Relaxed structures: C2/m Hf2Te(001) on P63/mmc Ti(10-10)

2 cells of Hf2Te(001) on 4 of Ti(10-10), with [1-10] along [2-42-3]; the film is strained by +0.3% and −4.2% in the plane and +1.0% along its normal. The learned potential PET-MAD placed the film on the substrate, for up to three pairs of terminations. DFT then relaxed up to 6 Å on each side of the interface, with the rest of the substrate held and the rest of the film rigid, and the same atoms of each slab alone.

The interface (32 Hf, 16 Te and 40 Ti atoms), relaxed in r2SCAN+rVV10:
88
Lattice="5.86 4.6375 0 -5.86 4.6375 0 0 0 44.8" pbc="T T F"
Ti -2.942 3.482 7.247
Ti -0.012 3.482 7.247
Ti 2.918 3.482 7.247
Ti -0.012 8.119 7.247
Ti 1.455 1.16 8.048
Ti -1.475 5.798 8.048
Ti 1.455 5.798 8.048
Ti 4.385 5.798 8.048
Ti -1.471 3.482 9.635
Ti 1.459 3.482 9.635
Ti 4.389 3.482 9.635
Ti 1.459 8.119 9.635
Ti -0.004 1.164 10.452
Ti -2.934 5.801 10.452
Ti -0.004 5.801 10.452
Ti 2.926 5.801 10.452
Ti -2.93 3.478 12.141
Ti 0 3.478 12.141
Ti 2.93 3.478 12.141
Ti 0 8.116 12.141
Ti -1.465 1.159 12.987
Ti 1.465 1.159 12.987
Ti -1.465 5.797 12.987
Ti 1.465 5.797 12.987
Ti -1.43 3.508 14.709
Ti 1.436 3.481 14.653
Ti -1.447 8.092 14.654
Ti 1.456 8.113 14.713
Ti -2.984 5.778 15.405
Ti 2.985 5.813 15.426
Ti 0.049 5.823 15.494
Ti -0.033 1.128 15.607
Ti 2.965 3.504 16.98
Ti -2.911 3.483 17.081
Ti 0.132 3.531 17.33
Ti -0.097 8.057 17.487
Ti -1.541 5.793 17.726
Ti 1.627 5.802 17.88
Ti -4.38 5.735 17.958
Ti 4.378 5.758 18.091
Hf 2.934 3.333 19.728
Te 0.139 2.739 20.043
Te -2.773 5.024 20.092
Hf -0.027 5.612 20.14
Te 2.713 6.135 20.524
Te -0.215 8.441 20.497
Hf 1.247 1.132 22.221
Hf -1.677 3.452 22.285
Hf 1.288 4.171 22.52
Hf -1.749 6.566 22.529
Hf 4.139 4.899 22.856
Hf 1.177 7.217 22.856
Hf -0.251 2.244 24.559
Hf -3.181 4.563 24.559
Hf 2.635 2.958 24.897
Hf -0.295 5.276 24.897
Hf 2.617 6.046 25.246
Hf -0.313 8.364 25.246
Te 1.163 1.055 26.834
Te -1.767 3.374 26.834
Te 3.721 4.364 27.43
Te 0.791 6.683 27.43
Hf 0.94 3.822 27.533
Hf -1.99 6.141 27.533
Hf 2.977 3.429 30.052
Hf 0.047 5.748 30.052
Te 0.197 2.89 30.155
Te -2.733 5.208 30.155
Te 2.755 6.196 30.752
Te -0.175 8.515 30.752
Hf 1.295 1.206 32.34
Hf -1.635 3.525 32.34
Hf 1.277 4.303 32.692
Hf -1.653 6.622 32.692
Hf 4.17 5.017 33.026
Hf 1.24 7.335 33.026
Hf -0.226 2.333 34.696
Hf -3.156 4.652 34.696
Hf 2.676 3.047 35.033
Hf -0.254 5.366 35.033
Hf 2.66 6.096 35.378
Hf -0.27 8.415 35.378
Te 1.18 1.115 37.038
Te -1.75 3.434 37.038
Hf 1.013 3.95 37.324
Hf -1.917 6.269 37.324
Te 3.761 4.44 37.666
Te 0.831 6.758 37.666

The strained slab of C2/m Hf2Te(001) alone (32 Hf and 16 Te atoms), relaxed in r2SCAN+rVV10:
48
Lattice="5.86 4.6375 0 -5.86 4.6375 0 0 0 32" pbc="T T F"
Te 0.212 2.831 7.104
Te -2.719 5.148 7.104
Hf 2.966 3.323 7.452
Hf 0.035 5.644 7.451
Te 2.8 6.154 7.787
Te -0.129 8.474 7.788
Hf 1.327 1.189 9.407
Hf -1.603 3.507 9.407
Hf 1.295 4.231 9.75
Hf -1.635 6.548 9.751
Hf 4.183 4.918 10.098
Hf 1.253 7.237 10.098
Hf -0.208 2.25 11.77
Hf -3.138 4.569 11.77
Hf 2.679 2.963 12.109
Hf -0.252 5.282 12.109
Hf 2.66 6.051 12.458
Hf -0.27 8.37 12.458
Te 1.206 1.06 14.046
Te -1.724 3.379 14.046
Te 3.765 4.369 14.642
Te 0.835 6.688 14.642
Hf 0.983 3.828 14.745
Hf -1.947 6.146 14.745
Hf 3.02 3.435 17.264
Hf 0.09 5.753 17.264
Te 0.24 2.895 17.366
Te -2.69 5.214 17.366
Te 2.798 6.201 17.964
Te -0.132 8.52 17.964
Hf 1.338 1.212 19.552
Hf -1.592 3.53 19.552
Hf 1.32 4.308 19.903
Hf -1.61 6.627 19.903
Hf 4.213 5.022 20.238
Hf 1.283 7.341 20.238
Hf -0.183 2.338 21.907
Hf -3.113 4.657 21.907
Hf 2.719 3.052 22.245
Hf -0.211 5.371 22.245
Hf 2.703 6.102 22.589
Hf -0.227 8.421 22.589
Te 1.223 1.121 24.25
Te -1.707 3.439 24.25
Hf 1.057 3.956 24.535
Hf -1.873 6.274 24.535
Te 3.804 4.445 24.878
Te 0.874 6.764 24.878
